Relaxed structures from a DFT study of these cases:
- a 2-atom Cu cluster on Ag(111)
- a single Cu adatom on Ag(111)
- a 3-atom Cu cluster on Ag(111)
- a 4-atom Cu cluster on Ag(111)
- a 5-atom Cu cluster on Ag(111)
- a 6-atom Cu cluster on Ag(111)

They can include metastable forms and reference structures, such as a clean host or a free molecule. Learned potentials proposed many of the starting structures, and made any amorphous part.

A slab (Ag64Cu3), relaxed in r2SCAN+rVV10 with the first 32 atoms held:
67
Lattice="11.5315 0 0 5.7657 9.9866 0 0 0 25.6" pbc="T T F"
Ag 1.441 0.832 2
Ag 4.324 0.832 2
Ag 7.207 0.832 2
Ag 10.09 0.832 2
Ag 2.883 3.329 2
Ag 5.766 3.329 2
Ag 8.649 3.329 2
Ag 11.532 3.329 2
Ag 4.324 5.826 2
Ag 7.207 5.826 2
Ag 10.09 5.826 2
Ag 12.973 5.826 2
Ag 5.766 8.322 2
Ag 8.649 8.322 2
Ag 11.532 8.322 2
Ag 14.414 8.322 2
Ag 2.883 1.664 4.354
Ag 5.766 1.664 4.354
Ag 8.649 1.664 4.354
Ag 11.532 1.664 4.354
Ag 4.324 4.161 4.354
Ag 7.207 4.161 4.354
Ag 10.09 4.161 4.354
Ag 12.973 4.161 4.354
Ag 5.766 6.658 4.354
Ag 8.649 6.658 4.354
Ag 11.532 6.658 4.354
Ag 14.414 6.658 4.354
Ag 7.207 9.154 4.354
Ag 10.09 9.154 4.354
Ag 12.973 9.154 4.354
Ag 15.856 9.154 4.354
Ag 1.441 2.493 6.675
Ag 4.321 2.499 6.669
Ag 7.2 2.493 6.675
Ag 10.086 2.498 6.688
Ag 5.767 4.999 6.686
Ag 8.627 4.983 6.652
Ag 11.546 4.983 6.652
Ag 14.406 4.998 6.686
Ag 7.202 7.484 6.679
Ag 10.086 7.496 6.658
Ag 12.971 7.484 6.68
Ag 15.852 7.49 6.693
Ag 5.763 9.98 6.682
Ag 8.643 9.98 6.68
Ag 11.529 9.98 6.68
Ag 14.409 9.98 6.682
Ag 10.086 5.754 8.889
Ag 1.436 0.838 9.016
Ag 4.32 0.844 9.006
Ag 7.204 0.838 9.016
Ag 10.086 0.827 9.018
Ag 2.882 3.331 9.014
Ag 5.758 3.332 9.014
Ag 8.63 3.319 9.024
Ag 11.541 3.319 9.025
Ag 4.32 5.823 9.017
Ag 5.766 8.319 9.036
Ag 8.633 8.345 9.024
Ag 11.537 8.344 9.025
Ag 14.405 8.319 9.036
Ag 7.197 5.83 9.072
Ag 12.975 5.83 9.071
Cu 8.86 6.628 10.941
Cu 11.314 6.624 10.942
Cu 10.086 6.72 12.887

A slab (Ag64Cu3), relaxed in r2SCAN+rVV10 with the first 32 atoms held:
67
Lattice="11.5315 0 0 5.7657 9.9866 0 0 0 25.6" pbc="T T F"
Ag 1.441 0.832 2
Ag 4.324 0.832 2
Ag 7.207 0.832 2
Ag 10.09 0.832 2
Ag 2.883 3.329 2
Ag 5.766 3.329 2
Ag 8.649 3.329 2
Ag 11.532 3.329 2
Ag 4.324 5.826 2
Ag 7.207 5.826 2
Ag 10.09 5.826 2
Ag 12.973 5.826 2
Ag 5.766 8.322 2
Ag 8.649 8.322 2
Ag 11.532 8.322 2
Ag 14.414 8.322 2
Ag 2.883 1.664 4.354
Ag 5.766 1.664 4.354
Ag 8.649 1.664 4.354
Ag 11.532 1.664 4.354
Ag 4.324 4.161 4.354
Ag 7.207 4.161 4.354
Ag 10.09 4.161 4.354
Ag 12.973 4.161 4.354
Ag 5.766 6.658 4.354
Ag 8.649 6.658 4.354
Ag 11.532 6.658 4.354
Ag 14.414 6.658 4.354
Ag 7.207 9.154 4.354
Ag 10.09 9.154 4.354
Ag 12.973 9.154 4.354
Ag 15.856 9.154 4.354
Ag 5.762 0.021 6.647
Ag 1.439 2.492 6.676
Ag 4.319 2.495 6.676
Ag 7.206 2.495 6.676
Ag 10.086 2.491 6.676
Ag 2.88 4.989 6.675
Ag 5.762 4.999 6.685
Ag 8.645 4.989 6.675
Ag 11.528 4.995 6.688
Ag 7.209 7.488 6.685
Ag 10.078 7.481 6.657
Ag 12.979 7.481 6.658
Ag 15.847 7.488 6.685
Ag 5.762 9.981 6.682
Ag 8.645 9.973 6.689
Ag 14.411 9.972 6.689
Ag 11.528 8.385 8.889
Ag 1.437 0.823 9.017
Ag 4.311 0.84 9.028
Ag 7.213 0.84 9.028
Ag 10.087 0.823 9.017
Ag 2.878 3.319 9.013
Ag 5.762 3.327 9.013
Ag 8.646 3.319 9.012
Ag 11.528 3.316 9.009
Ag 4.321 5.822 9.037
Ag 7.203 5.822 9.036
Ag 10.068 5.803 9.028
Ag 12.987 5.803 9.029
Ag 5.762 8.319 9.01
Ag 8.64 8.31 9.077
Ag 14.415 8.31 9.077
Cu 10.303 7.519 10.951
Cu 12.753 7.518 10.951
Cu 11.528 7.354 12.893

A slab (Ag64Cu3), relaxed in RPBE with the first 32 atoms held:
67
Lattice="11.9102 0 0 5.9551 10.3145 0 0 0 26.4407" pbc="T T F"
Ag 1.488 0.859 2.066
Ag 4.466 0.859 2.066
Ag 7.444 0.859 2.066
Ag 10.421 0.859 2.066
Ag 2.978 3.438 2.066
Ag 5.955 3.438 2.066
Ag 8.933 3.438 2.066
Ag 11.911 3.438 2.066
Ag 4.466 6.017 2.066
Ag 7.444 6.017 2.066
Ag 10.421 6.017 2.066
Ag 13.399 6.017 2.066
Ag 5.955 8.595 2.066
Ag 8.933 8.595 2.066
Ag 11.911 8.595 2.066
Ag 14.887 8.595 2.066
Ag 2.978 1.719 4.497
Ag 5.955 1.719 4.497
Ag 8.933 1.719 4.497
Ag 11.911 1.719 4.497
Ag 4.466 4.298 4.497
Ag 7.444 4.298 4.497
Ag 10.421 4.298 4.497
Ag 13.399 4.298 4.497
Ag 5.955 6.877 4.497
Ag 8.933 6.877 4.497
Ag 11.911 6.877 4.497
Ag 14.887 6.877 4.497
Ag 7.444 9.455 4.497
Ag 10.421 9.455 4.497
Ag 13.399 9.455 4.497
Ag 16.377 9.455 4.497
Ag 2.983 0.003 6.899
Ag 11.901 0.003 6.899
Ag 1.488 2.576 6.891
Ag 4.459 2.568 6.881
Ag 7.442 2.578 6.877
Ag 10.426 2.568 6.881
Ag 2.981 5.153 6.897
Ag 5.959 5.166 6.881
Ag 8.926 5.166 6.881
Ag 11.903 5.153 6.897
Ag 4.466 7.736 6.891
Ag 7.442 7.727 6.899
Ag 10.419 7.736 6.891
Ag 13.398 7.742 6.897
Ag 11.898 10.313 6.881
Ag 14.898 10.313 6.881
Ag 7.442 0.756 9.238
Ag 5.865 3.489 9.238
Ag 9.018 3.488 9.238
Ag 1.487 0.852 9.299
Ag 2.956 3.431 9.314
Ag 11.927 3.431 9.315
Ag 4.459 6.035 9.315
Ag 10.424 6.035 9.315
Ag 13.397 6.016 9.297
Ag 5.959 8.598 9.299
Ag 8.925 8.598 9.299
Ag 11.894 8.58 9.314
Ag 14.9 8.58 9.315
Ag 4.46 0.856 9.379
Ag 10.424 0.855 9.38
Ag 7.442 6.021 9.38
Cu 6.185 1.852 11.277
Cu 8.699 1.852 11.278
Cu 7.442 4.029 11.278

A slab (Ag64Cu3), relaxed in PBEsol with the first 32 atoms held:
67
Lattice="11.467 0 0 5.7335 9.9307 0 0 0 25.4569" pbc="T T F"
Ag 1.433 0.827 1.989
Ag 4.3 0.827 1.989
Ag 7.167 0.827 1.989
Ag 10.034 0.827 1.989
Ag 2.867 3.31 1.989
Ag 5.734 3.31 1.989
Ag 8.601 3.31 1.989
Ag 11.467 3.31 1.989
Ag 4.3 5.793 1.989
Ag 7.167 5.793 1.989
Ag 10.034 5.793 1.989
Ag 12.901 5.793 1.989
Ag 5.734 8.275 1.989
Ag 8.601 8.275 1.989
Ag 11.467 8.275 1.989
Ag 14.333 8.275 1.989
Ag 2.867 1.655 4.33
Ag 5.734 1.655 4.33
Ag 8.601 1.655 4.33
Ag 11.467 1.655 4.33
Ag 4.3 4.138 4.33
Ag 7.167 4.138 4.33
Ag 10.034 4.138 4.33
Ag 12.901 4.138 4.33
Ag 5.734 6.621 4.33
Ag 8.601 6.621 4.33
Ag 11.467 6.621 4.33
Ag 14.333 6.621 4.33
Ag 7.167 9.103 4.33
Ag 10.034 9.103 4.33
Ag 12.9 9.103 4.33
Ag 15.767 9.103 4.33
Ag 2.873 0.003 6.645
Ag 5.723 0 6.629
Ag 8.61 0 6.629
Ag 11.46 0.004 6.645
Ag 1.433 2.481 6.637
Ag 4.295 2.474 6.629
Ag 7.167 2.482 6.626
Ag 10.038 2.474 6.629
Ag 2.872 4.962 6.644
Ag 5.738 4.974 6.629
Ag 8.595 4.974 6.629
Ag 11.461 4.962 6.644
Ag 4.301 7.448 6.637
Ag 7.167 7.44 6.645
Ag 10.032 7.448 6.637
Ag 12.9 7.454 6.644
Ag 7.167 0.731 8.899
Ag 1.433 0.821 8.949
Ag 5.65 3.358 8.899
Ag 8.683 3.358 8.899
Ag 12.9 5.792 8.948
Ag 5.739 8.279 8.949
Ag 8.594 8.279 8.949
Ag 4.296 0.825 9.024
Ag 10.037 0.825 9.025
Ag 2.847 3.305 8.963
Ag 11.486 3.305 8.963
Ag 4.295 5.812 8.963
Ag 7.167 5.797 9.025
Ag 10.038 5.811 8.963
Ag 11.453 8.261 8.963
Ag 14.347 8.261 8.963
Cu 5.951 1.78 10.866
Cu 8.383 1.78 10.866
Cu 7.167 3.887 10.866

A slab (Ag64Cu3), relaxed in RPBE with the first 32 atoms held:
67
Lattice="11.9102 0 0 5.9551 10.3145 0 0 0 26.4407" pbc="T T F"
Ag 1.488 0.859 2.066
Ag 4.466 0.859 2.066
Ag 7.444 0.859 2.066
Ag 10.421 0.859 2.066
Ag 2.978 3.438 2.066
Ag 5.955 3.438 2.066
Ag 8.933 3.438 2.066
Ag 11.911 3.438 2.066
Ag 4.466 6.017 2.066
Ag 7.444 6.017 2.066
Ag 10.421 6.017 2.066
Ag 13.399 6.017 2.066
Ag 5.955 8.595 2.066
Ag 8.933 8.595 2.066
Ag 11.911 8.595 2.066
Ag 14.887 8.595 2.066
Ag 2.978 1.719 4.497
Ag 5.955 1.719 4.497
Ag 8.933 1.719 4.497
Ag 11.911 1.719 4.497
Ag 4.466 4.298 4.497
Ag 7.444 4.298 4.497
Ag 10.421 4.298 4.497
Ag 13.399 4.298 4.497
Ag 5.955 6.877 4.497
Ag 8.933 6.877 4.497
Ag 11.911 6.877 4.497
Ag 14.887 6.877 4.497
Ag 7.444 9.455 4.497
Ag 10.421 9.455 4.497
Ag 13.399 9.455 4.497
Ag 16.377 9.455 4.497
Ag 1.494 2.58 6.882
Ag 4.467 2.584 6.877
Ag 7.441 2.58 6.882
Ag 10.422 2.583 6.895
Ag 5.971 5.17 6.907
Ag 8.923 5.157 6.876
Ag 11.921 5.157 6.875
Ag 14.873 5.17 6.907
Ag 4.467 7.737 6.902
Ag 7.444 7.73 6.892
Ag 10.422 7.742 6.875
Ag 13.4 7.73 6.892
Ag 5.959 10.31 6.89
Ag 8.932 10.301 6.897
Ag 11.912 10.3 6.897
Ag 14.886 10.31 6.89
Ag 10.422 5.961 9.216
Ag 1.49 0.868 9.294
Ag 4.467 0.871 9.284
Ag 7.444 0.868 9.295
Ag 10.422 0.858 9.299
Ag 2.98 3.446 9.296
Ag 5.954 3.446 9.296
Ag 8.918 3.43 9.298
Ag 11.926 3.43 9.299
Ag 4.467 6.017 9.296
Ag 5.958 8.597 9.315
Ag 8.916 8.606 9.333
Ag 11.928 8.605 9.334
Ag 14.886 8.597 9.315
Ag 7.457 6.036 9.402
Ag 13.388 6.035 9.401
Cu 9.17 6.862 11.357
Cu 11.676 6.86 11.357
Cu 10.423 6.902 13.381

A slab (Ag64Cu3), relaxed in PBEsol with the first 32 atoms held:
67
Lattice="11.467 0 0 5.7335 9.9307 0 0 0 25.4569" pbc="T T F"
Ag 1.433 0.827 1.989
Ag 4.3 0.827 1.989
Ag 7.167 0.827 1.989
Ag 10.034 0.827 1.989
Ag 2.867 3.31 1.989
Ag 5.734 3.31 1.989
Ag 8.601 3.31 1.989
Ag 11.467 3.31 1.989
Ag 4.3 5.793 1.989
Ag 7.167 5.793 1.989
Ag 10.034 5.793 1.989
Ag 12.901 5.793 1.989
Ag 5.734 8.275 1.989
Ag 8.601 8.275 1.989
Ag 11.467 8.275 1.989
Ag 14.333 8.275 1.989
Ag 2.867 1.655 4.33
Ag 5.734 1.655 4.33
Ag 8.601 1.655 4.33
Ag 11.467 1.655 4.33
Ag 4.3 4.138 4.33
Ag 7.167 4.138 4.33
Ag 10.034 4.138 4.33
Ag 12.901 4.138 4.33
Ag 5.734 6.621 4.33
Ag 8.601 6.621 4.33
Ag 11.467 6.621 4.33
Ag 14.333 6.621 4.33
Ag 7.167 9.103 4.33
Ag 10.034 9.103 4.33
Ag 12.9 9.103 4.33
Ag 15.767 9.103 4.33
Ag 1.436 2.48 6.635
Ag 4.3 2.487 6.629
Ag 7.163 2.48 6.635
Ag 10.033 2.485 6.646
Ag 5.738 4.973 6.646
Ag 8.583 4.957 6.615
Ag 11.483 4.957 6.615
Ag 14.328 4.973 6.646
Ag 7.166 7.443 6.641
Ag 12.9 7.443 6.642
Ag 10.033 7.455 6.621
Ag 5.734 9.926 6.643
Ag 8.599 9.925 6.64
Ag 11.467 9.924 6.64
Ag 14.332 9.926 6.642
Ag 15.766 7.45 6.651
Ag 10.033 5.724 8.844
Ag 4.299 0.842 8.943
Ag 1.431 0.834 8.955
Ag 7.167 0.834 8.955
Ag 10.033 0.824 8.957
Ag 2.869 3.314 8.953
Ag 5.73 3.314 8.953
Ag 8.585 3.3 8.961
Ag 11.48 3.3 8.961
Ag 4.299 5.792 8.956
Ag 7.161 5.799 9.014
Ag 12.905 5.799 9.014
Ag 5.737 8.274 8.973
Ag 8.59 8.299 8.969
Ag 11.475 8.298 8.97
Ag 14.329 8.274 8.974
Cu 8.81 6.597 10.887
Cu 11.257 6.595 10.887
Cu 10.033 6.671 12.838

A slab (Ag64Cu4), relaxed in r2SCAN+rVV10 with the first 32 atoms held:
68
Lattice="11.5315 0 0 5.7657 9.9866 0 0 0 25.6" pbc="T T F"
Ag 1.441 0.832 2
Ag 4.324 0.832 2
Ag 7.207 0.832 2
Ag 10.09 0.832 2
Ag 2.883 3.329 2
Ag 5.766 3.329 2
Ag 8.649 3.329 2
Ag 11.532 3.329 2
Ag 4.324 5.826 2
Ag 7.207 5.826 2
Ag 10.09 5.826 2
Ag 12.973 5.826 2
Ag 5.766 8.322 2
Ag 8.649 8.322 2
Ag 11.532 8.322 2
Ag 14.414 8.322 2
Ag 2.883 1.664 4.354
Ag 5.766 1.664 4.354
Ag 8.649 1.664 4.354
Ag 11.532 1.664 4.354
Ag 4.324 4.161 4.354
Ag 7.207 4.161 4.354
Ag 10.09 4.161 4.354
Ag 12.973 4.161 4.354
Ag 5.766 6.658 4.354
Ag 8.649 6.658 4.354
Ag 11.532 6.658 4.354
Ag 14.414 6.658 4.354
Ag 7.207 9.154 4.354
Ag 10.09 9.154 4.354
Ag 12.973 9.154 4.354
Ag 15.856 9.154 4.354
Ag 1.467 2.48 6.643
Ag 10.067 2.481 6.647
Ag 11.532 5.019 6.647
Ag 5.746 0.01 6.691
Ag 8.643 0.005 6.688
Ag 11.519 0.002 6.678
Ag 4.332 2.49 6.678
Ag 7.216 2.505 6.694
Ag 5.76 4.993 6.691
Ag 8.657 4.987 6.698
Ag 14.405 5.001 6.679
Ag 7.203 7.492 6.691
Ag 10.085 7.477 6.694
Ag 12.964 7.49 6.688
Ag 15.849 7.492 6.679
Ag 8.657 9.982 6.679
Ag 11.534 3.326 8.811
Ag 1.419 0.729 8.986
Ag 7.187 0.832 9.015
Ag 5.782 3.327 9.03
Ag 2.96 3.395 8.985
Ag 4.328 5.849 9.027
Ag 7.214 5.819 9.028
Ag 5.745 8.304 9.027
Ag 8.655 8.308 9.031
Ag 11.52 8.338 9.016
Ag 14.398 8.33 9.011
Ag 4.294 0.848 9.117
Ag 10.064 0.821 9.084
Ag 8.64 3.325 9.091
Ag 10.086 5.836 9.089
Ag 12.967 5.851 9.087
Cu 11.647 1.872 10.95
Cu 2.56 1.847 10.962
Cu 10.411 3.983 10.953
Cu 12.855 3.954 10.951

A slab (Ag64Cu4), relaxed in r2SCAN+rVV10 with the first 32 atoms held:
68
Lattice="11.5315 0 0 5.7657 9.9866 0 0 0 25.6" pbc="T T F"
Ag 1.441 0.832 2
Ag 4.324 0.832 2
Ag 7.207 0.832 2
Ag 10.09 0.832 2
Ag 2.883 3.329 2
Ag 5.766 3.329 2
Ag 8.649 3.329 2
Ag 11.532 3.329 2
Ag 4.324 5.826 2
Ag 7.207 5.826 2
Ag 10.09 5.826 2
Ag 12.973 5.826 2
Ag 5.766 8.322 2
Ag 8.649 8.322 2
Ag 11.532 8.322 2
Ag 14.414 8.322 2
Ag 2.883 1.664 4.354
Ag 5.766 1.664 4.354
Ag 8.649 1.664 4.354
Ag 11.532 1.664 4.354
Ag 4.324 4.161 4.354
Ag 7.207 4.161 4.354
Ag 10.09 4.161 4.354
Ag 12.973 4.161 4.354
Ag 5.766 6.658 4.354
Ag 8.649 6.658 4.354
Ag 11.532 6.658 4.354
Ag 14.414 6.658 4.354
Ag 7.207 9.154 4.354
Ag 10.09 9.154 4.354
Ag 12.973 9.154 4.354
Ag 15.856 9.154 4.354
Ag 7.182 2.482 6.641
Ag 10.113 2.482 6.641
Ag 8.647 5.02 6.641
Ag 5.773 0.002 6.686
Ag 8.647 0.002 6.69
Ag 11.521 0.001 6.686
Ag 4.33 2.501 6.686
Ag 12.965 2.501 6.686
Ag 5.767 4.991 6.69
Ag 11.527 4.99 6.69
Ag 14.413 4.994 6.691
Ag 7.204 7.48 6.686
Ag 10.09 7.48 6.686
Ag 12.973 7.488 6.691
Ag 15.853 7.488 6.691
Ag 8.647 9.985 6.666
Ag 8.647 3.328 8.809
Ag 1.444 0.829 9.009
Ag 4.319 0.829 9.008
Ag 2.881 3.325 9.012
Ag 4.327 5.822 9.035
Ag 12.967 5.822 9.035
Ag 5.767 8.322 9.013
Ag 8.647 8.325 9.009
Ag 11.527 8.323 9.013
Ag 14.413 8.326 9.035
Ag 7.195 0.816 9.07
Ag 10.099 0.816 9.071
Ag 5.745 3.326 9.07
Ag 11.548 3.326 9.071
Ag 7.198 5.841 9.071
Ag 10.096 5.842 9.071
Cu 8.648 1.903 10.953
Cu 7.413 4.04 10.953
Cu 9.881 4.04 10.954
Cu 8.647 3.328 12.822

A slab (Ag64Cu4), relaxed in r2SCAN+rVV10 with the first 32 atoms held:
68
Lattice="11.5315 0 0 5.7657 9.9866 0 0 0 25.6" pbc="T T F"
Ag 1.441 0.832 2
Ag 4.324 0.832 2
Ag 7.207 0.832 2
Ag 10.09 0.832 2
Ag 2.883 3.329 2
Ag 5.766 3.329 2
Ag 8.649 3.329 2
Ag 11.532 3.329 2
Ag 4.324 5.826 2
Ag 7.207 5.826 2
Ag 10.09 5.826 2
Ag 12.973 5.826 2
Ag 5.766 8.322 2
Ag 8.649 8.322 2
Ag 11.532 8.322 2
Ag 14.414 8.322 2
Ag 2.883 1.664 4.354
Ag 5.766 1.664 4.354
Ag 8.649 1.664 4.354
Ag 11.532 1.664 4.354
Ag 4.324 4.161 4.354
Ag 7.207 4.161 4.354
Ag 10.09 4.161 4.354
Ag 12.973 4.161 4.354
Ag 5.766 6.658 4.354
Ag 8.649 6.658 4.354
Ag 11.532 6.658 4.354
Ag 14.414 6.658 4.354
Ag 7.207 9.154 4.354
Ag 10.09 9.154 4.354
Ag 12.973 9.154 4.354
Ag 15.856 9.154 4.354
Ag 4.33 2.491 6.684
Ag 7.21 2.507 6.663
Ag 10.084 2.507 6.663
Ag 12.963 2.491 6.684
Ag 5.766 4.993 6.68
Ag 8.647 4.98 6.69
Ag 11.528 4.993 6.68
Ag 14.412 5.001 6.684
Ag 4.335 7.486 6.663
Ag 7.195 7.495 6.691
Ag 10.099 7.495 6.691
Ag 12.959 7.487 6.663
Ag 5.772 9.976 6.663
Ag 8.647 9.983 6.68
Ag 11.522 9.976 6.663
Ag 14.413 9.985 6.661
Ag 7.131 0.873 8.945
Ag 10.161 0.873 8.945
Ag 14.412 8.236 8.945
Ag 1.452 0.824 9.025
Ag 4.309 0.824 9.025
Ag 2.881 3.327 9.007
Ag 5.763 3.342 9.025
Ag 11.53 3.342 9.025
Ag 4.334 5.816 9.025
Ag 7.209 5.826 9.011
Ag 10.083 5.827 9.011
Ag 12.958 5.816 9.025
Ag 8.646 8.315 9.012
Ag 8.646 3.321 9.098
Ag 5.758 8.324 9.099
Ag 11.535 8.324 9.098
Cu 8.646 1.425 10.955
Cu 13.176 9.272 10.955
Cu 15.647 9.272 10.955
Cu 14.411 9.985 12.82

A slab (Ag64Cu4), relaxed in RPBE with the first 32 atoms held:
68
Lattice="11.9102 0 0 5.9551 10.3145 0 0 0 26.4407" pbc="T T F"
Ag 1.488 0.859 2.066
Ag 4.466 0.859 2.066
Ag 7.444 0.859 2.066
Ag 10.421 0.859 2.066
Ag 2.978 3.438 2.066
Ag 5.955 3.438 2.066
Ag 8.933 3.438 2.066
Ag 11.911 3.438 2.066
Ag 4.466 6.017 2.066
Ag 7.444 6.017 2.066
Ag 10.421 6.017 2.066
Ag 13.399 6.017 2.066
Ag 5.955 8.595 2.066
Ag 8.933 8.595 2.066
Ag 11.911 8.595 2.066
Ag 14.887 8.595 2.066
Ag 2.978 1.719 4.497
Ag 5.955 1.719 4.497
Ag 8.933 1.719 4.497
Ag 11.911 1.719 4.497
Ag 4.466 4.298 4.497
Ag 7.444 4.298 4.497
Ag 10.421 4.298 4.497
Ag 13.399 4.298 4.497
Ag 5.955 6.877 4.497
Ag 8.933 6.877 4.497
Ag 11.911 6.877 4.497
Ag 14.887 6.877 4.497
Ag 7.444 9.455 4.497
Ag 10.421 9.455 4.497
Ag 13.399 9.455 4.497
Ag 16.377 9.455 4.497
Ag 2.982 0.001 6.894
Ag 5.931 0.014 6.902
Ag 8.933 0.01 6.899
Ag 11.904 0.006 6.893
Ag 1.511 2.566 6.862
Ag 4.468 2.574 6.894
Ag 7.459 2.589 6.905
Ag 10.404 2.566 6.862
Ag 5.95 5.157 6.895
Ag 8.944 5.15 6.907
Ag 11.912 5.178 6.862
Ag 14.879 5.16 6.893
Ag 7.442 7.739 6.895
Ag 10.42 7.718 6.905
Ag 13.39 7.73 6.9
Ag 16.369 7.74 6.882
Ag 11.909 3.439 9.11
Ag 1.466 0.752 9.293
Ag 7.425 0.86 9.291
Ag 5.975 3.438 9.302
Ag 3.06 3.511 9.293
Ag 4.474 6.044 9.299
Ag 7.451 6.012 9.303
Ag 5.936 8.574 9.299
Ag 8.942 8.579 9.302
Ag 11.9 8.611 9.291
Ag 14.872 8.604 9.284
Ag 10.405 0.85 9.385
Ag 4.425 0.883 9.422
Ag 8.929 3.441 9.391
Ag 10.416 6.021 9.389
Ag 13.399 6.036 9.386
Cu 2.63 1.919 11.332
Cu 12.033 1.941 11.317
Cu 10.761 4.106 11.322
Cu 13.271 4.08 11.318

A slab (Ag64Cu4), relaxed in PBEsol with the first 32 atoms held:
68
Lattice="11.467 0 0 5.7335 9.9307 0 0 0 25.4569" pbc="T T F"
Ag 1.433 0.827 1.989
Ag 4.3 0.827 1.989
Ag 7.167 0.827 1.989
Ag 10.034 0.827 1.989
Ag 2.867 3.31 1.989
Ag 5.734 3.31 1.989
Ag 8.601 3.31 1.989
Ag 11.467 3.31 1.989
Ag 4.3 5.793 1.989
Ag 7.167 5.793 1.989
Ag 10.034 5.793 1.989
Ag 12.901 5.793 1.989
Ag 5.734 8.275 1.989
Ag 8.601 8.275 1.989
Ag 11.467 8.275 1.989
Ag 14.333 8.275 1.989
Ag 2.867 1.655 4.33
Ag 5.734 1.655 4.33
Ag 8.601 1.655 4.33
Ag 11.467 1.655 4.33
Ag 4.3 4.138 4.33
Ag 7.167 4.138 4.33
Ag 10.034 4.138 4.33
Ag 12.901 4.138 4.33
Ag 5.734 6.621 4.33
Ag 8.601 6.621 4.33
Ag 11.467 6.621 4.33
Ag 14.333 6.621 4.33
Ag 7.167 9.103 4.33
Ag 10.034 9.103 4.33
Ag 12.9 9.103 4.33
Ag 15.767 9.103 4.33
Ag 5.715 0.01 6.65
Ag 8.596 0.005 6.647
Ag 11.456 0.003 6.639
Ag 1.458 2.468 6.604
Ag 4.308 2.477 6.638
Ag 10.013 2.468 6.609
Ag 5.729 4.966 6.649
Ag 11.469 4.99 6.608
Ag 14.325 4.973 6.639
Ag 12.893 7.449 6.647
Ag 7.164 7.451 6.649
Ag 15.761 7.451 6.637
Ag 8.609 9.927 6.638
Ag 7.176 2.492 6.652
Ag 8.61 4.959 6.657
Ag 10.03 7.436 6.652
Ag 11.47 3.308 8.764
Ag 1.414 0.729 8.932
Ag 2.943 3.375 8.932
Ag 7.148 0.828 8.952
Ag 10.008 0.817 9.022
Ag 5.75 3.31 8.966
Ag 8.592 3.307 9.028
Ag 4.305 5.817 8.964
Ag 7.174 5.788 8.964
Ag 10.031 5.803 9.027
Ag 12.896 5.819 9.023
Ag 5.715 8.258 8.963
Ag 8.608 8.262 8.967
Ag 11.457 8.292 8.952
Ag 14.319 8.284 8.95
Ag 4.27 0.845 9.051
Cu 2.556 1.833 10.903
Cu 11.58 1.857 10.889
Cu 12.785 3.938 10.889
Cu 10.341 3.965 10.892

A slab (Ag64Cu4), relaxed in RPBE with the first 32 atoms held:
68
Lattice="11.9102 0 0 5.9551 10.3145 0 0 0 26.4407" pbc="T T F"
Ag 1.488 0.859 2.066
Ag 4.466 0.859 2.066
Ag 7.444 0.859 2.066
Ag 10.421 0.859 2.066
Ag 2.978 3.438 2.066
Ag 5.955 3.438 2.066
Ag 8.933 3.438 2.066
Ag 11.911 3.438 2.066
Ag 4.466 6.017 2.066
Ag 7.444 6.017 2.066
Ag 10.421 6.017 2.066
Ag 13.399 6.017 2.066
Ag 5.955 8.595 2.066
Ag 8.933 8.595 2.066
Ag 11.911 8.595 2.066
Ag 14.887 8.595 2.066
Ag 2.978 1.719 4.497
Ag 5.955 1.719 4.497
Ag 8.933 1.719 4.497
Ag 11.911 1.719 4.497
Ag 4.466 4.298 4.497
Ag 7.444 4.298 4.497
Ag 10.421 4.298 4.497
Ag 13.399 4.298 4.497
Ag 5.955 6.877 4.497
Ag 8.933 6.877 4.497
Ag 11.911 6.877 4.497
Ag 14.887 6.877 4.497
Ag 7.444 9.455 4.497
Ag 10.421 9.455 4.497
Ag 13.399 9.455 4.497
Ag 16.377 9.455 4.497
Ag 2.978 0 6.873
Ag 5.971 0.009 6.901
Ag 8.933 0.006 6.901
Ag 11.894 0.009 6.901
Ag 4.483 2.587 6.901
Ag 7.427 2.569 6.86
Ag 10.439 2.569 6.86
Ag 13.383 2.587 6.901
Ag 2.978 5.157 6.897
Ag 5.96 5.154 6.901
Ag 8.933 5.177 6.86
Ag 11.905 5.154 6.901
Ag 4.466 7.736 6.897
Ag 7.444 7.717 6.902
Ag 10.421 7.717 6.901
Ag 13.399 7.736 6.898
Ag 8.933 3.438 9.123
Ag 1.49 0.859 9.287
Ag 4.465 0.859 9.287
Ag 2.978 3.434 9.288
Ag 4.469 6.015 9.311
Ag 13.397 6.015 9.311
Ag 5.958 8.597 9.288
Ag 8.933 8.597 9.287
Ag 11.907 8.597 9.288
Ag 14.888 8.598 9.311
Ag 7.446 0.848 9.381
Ag 10.419 0.848 9.381
Ag 5.946 3.446 9.381
Ag 11.919 3.445 9.381
Ag 7.433 6.021 9.381
Ag 10.432 6.021 9.381
Cu 8.933 1.976 11.339
Cu 7.666 4.169 11.339
Cu 10.199 4.169 11.339
Cu 8.933 3.438 13.28
